Relaxed point defects in YVO4 (I41/a)

Each is one defect in a periodic cell, named by the atoms that it adds and removes. Nearby atoms may have rearranged, and its site needn't be the most stable one. Unless it was free, the lattice is the bulk crystal's, which may come from another functional.

One interstitial Li atom (LiO48V12Y12, net moment 1 μB), relaxed in r2SCAN with the lattice free:
73
Lattice="2.5459 7.578 -5.6004 2.5459 7.578 5.6004 15.166 15.1925 0" pbc="T T T"
Y 7.63 13.9 -4.203
V 10.145 16.397 -4.188
V 15.177 21.498 -4.185
Y 17.699 24.009 -4.204
O 14.44 20.135 -3.373
O 4.265 10.17 -3.267
O 5.855 12.656 -3.315
O 9.433 15.104 -3.31
O 10.836 17.704 -3.29
O 15.921 22.742 -3.285
O 1.822 5.033 -2.299
O 3.296 7.555 -2.31
O 6.84 10.097 -2.32
O 8.367 12.647 -2.32
O 11.911 15.189 -2.31
O 13.384 17.711 -2.299
V 2.557 6.303 -1.396
Y 5.024 8.901 -1.386
V 7.603 11.372 -1.445
Y 10.183 13.843 -1.386
Y 5.082 13.879 -1.408
V 7.625 16.415 -1.399
V 12.65 16.441 -1.396
Y 10.149 18.95 -1.369
Y 15.186 18.968 -1.409
V 12.674 21.485 -1.399
Y 15.217 24.021 -1.408
O 1.242 1.979 -0.509
O 3.835 5.574 -0.492
O 6.317 7.066 -0.504
O 8.846 10.64 -0.511
O 3.835 10.665 -0.532
O 6.361 12.104 -0.511
O 11.371 12.078 -0.532
O 8.889 15.677 -0.504
O 13.909 15.682 -0.488
O 11.372 17.17 -0.492
O 13.965 20.764 -0.509
O 16.464 22.254 -0.488
O 3.828 8.095 0.497
O 6.325 9.545 0.505
O 8.882 13.199 0.505
O 6.321 14.604 0.503
O 11.379 14.649 0.497
O 8.871 18.201 0.512
O 13.924 18.214 0.469
O 11.428 19.699 0.512
O 16.448 19.723 0.469
O 13.977 23.296 0.503
O 16.481 24.801 0.543
O 18.984 28.291 0.543
Li 17.732 26.546 0.746
V 2.53 3.815 1.411
Y 5.219 11.354 1.395
Y 9.987 11.389 1.395
V 7.608 13.925 1.412
Y 10.122 16.421 1.397
V 12.677 18.928 1.411
Y 15.219 21.505 1.396
V 17.742 24.016 1.416
O 18.479 25.379 2.228
O 6.916 12.618 2.31
O 8.32 15.218 2.291
O 11.897 17.666 2.286
O 13.488 20.152 2.333
O 16.998 22.772 2.315
O 14.386 17.541 3.244
O 15.987 20.395 3.244
O 4.341 7.586 3.275
O 5.815 10.119 3.312
O 9.391 12.625 3.312
O 10.866 15.158 3.275
V 15.186 18.968 3.923
